Relaxed structures: Al0.9375Ga0.0625As0.375P0.625/AlAs0.25P0.75 on GaP(001)

Each layer is strained to the substrate's lattice, and an alloy is one quasirandom cell.

Bulk Al0.9375Ga0.0625As0.375P0.625, strained in its (001) plane (15 Al, 6 As, 1 Ga and 10 P atoms), relaxed in r2SCAN+rVV10:
32
Lattice="7.6863 0 0 0 7.6863 0 0 0 11.2678" pbc="T T T"
Al 3.847 0 0.631
Al 3.891 3.842 0.676
Al 7.683 7.685 0.707
Al 7.637 3.845 0.753
As 1.941 0.001 2.135
As 5.745 0 2.138
As 1.94 3.842 2.132
P 5.745 3.843 2.137
Al 1.926 1.924 3.603
Al 5.758 1.968 3.557
Al 5.758 5.718 3.558
Al 1.927 5.762 3.603
P 3.858 1.936 4.953
P 7.67 1.936 4.954
P 3.858 5.75 4.955
P 7.67 5.75 4.955
Al 3.889 0.002 6.298
Al 7.639 0.001 6.314
Al 3.846 3.842 6.342
Al 7.683 3.842 6.359
As 1.933 0 7.724
P 1.934 3.844 7.721
P 5.752 3.844 7.725
P 5.752 7.685 7.725
Ga 5.726 1.924 9.097
Al 1.967 1.969 9.139
Al 1.965 5.718 9.142
Al 5.721 5.763 9.099
P 3.858 1.936 10.538
As 7.677 1.937 10.54
P 3.858 5.75 10.541
As 7.671 5.749 10.537

A superlattice of the two layers (47 Al, 15 As, 1 Ga and 33 P atoms), relaxed in r2SCAN:
96
Lattice="7.6863 0 0 0 7.6863 0 0 0 33.6648" pbc="T T T"
Al 3.846 0.003 0.661
Al 3.89 3.841 0.71
Al 7.638 3.879 0.748
Al 7.684 7.65 0.699
As 1.929 3.848 2.147
As 1.93 7.682 2.147
As 5.756 7.683 2.149
P 5.756 3.848 2.151
Al 1.917 1.923 3.61
Al 5.768 1.967 3.566
Al 5.759 5.72 3.575
Al 1.926 5.763 3.621
P 3.858 1.936 4.953
P 7.671 1.936 4.971
P 3.859 5.751 4.969
P 7.67 5.751 4.973
Al 3.888 0.005 6.307
Al 7.639 0.002 6.33
Al 3.847 3.839 6.351
Al 7.683 3.842 6.373
As 1.934 0.001 7.736
P 5.751 0 7.737
P 1.935 3.843 7.733
P 5.752 3.843 7.736
Ga 5.727 1.923 9.111
Al 5.722 5.763 9.109
Al 1.967 1.969 9.15
Al 1.965 5.718 9.153
P 3.858 1.936 10.55
As 7.679 1.936 10.553
P 3.858 5.75 10.551
As 7.672 5.749 10.55
Al 3.847 0 11.909
Al 3.89 3.842 11.953
Al 7.637 3.844 12.033
Al 7.684 7.685 11.989
As 1.943 0.004 13.415
As 5.743 0.002 13.418
As 1.941 3.839 13.411
P 5.743 3.841 13.415
Al 5.753 1.968 14.842
Al 5.757 5.718 14.831
Al 1.931 1.924 14.889
Al 1.928 5.762 14.876
P 3.859 1.938 16.248
P 7.669 1.938 16.229
P 3.858 5.748 16.23
P 7.67 5.748 16.227
Al 7.635 0 17.581
Al 7.683 3.843 17.632
Al 3.846 3.852 17.633
Al 3.893 7.677 17.581
P 5.76 3.849 19.011
P 1.925 3.85 19.006
As 1.924 7.681 18.988
P 5.76 7.68 19.008
Al 5.725 1.923 20.373
Al 1.962 1.959 20.403
Al 1.921 5.729 20.428
Al 5.764 5.763 20.398
P 3.85 1.926 21.807
As 7.679 1.925 21.807
P 3.849 5.76 21.786
P 7.679 5.76 21.788
Al 3.848 3.856 23.178
Al 7.681 3.893 23.216
Al 0 7.635 23.21
Al 3.843 7.673 23.172
P 1.93 3.868 24.568
P 5.756 3.868 24.568
P 1.93 7.66 24.568
P 5.756 7.66 24.568
Al 1.922 1.921 25.902
Al 5.764 1.926 25.896
Al 1.927 5.765 25.986
Al 5.759 5.759 25.98
As 3.847 1.929 27.365
As 7.682 1.928 27.364
P 3.847 5.757 27.36
P 7.681 5.757 27.361
Al 3.844 3.893 28.793
Al 7.685 3.886 28.8
Al 3.879 7.636 28.763
Al 7.649 7.643 28.771
P 1.928 3.869 30.174
P 5.759 3.867 30.171
As 1.926 7.664 30.194
P 5.758 7.662 30.176
Al 5.726 1.924 31.516
Al 1.963 1.974 31.567
Al 1.921 5.715 31.635
Al 5.764 5.761 31.583
P 3.861 1.939 32.962
As 7.671 1.938 32.961
P 3.859 5.748 32.983
P 7.669 5.747 32.982
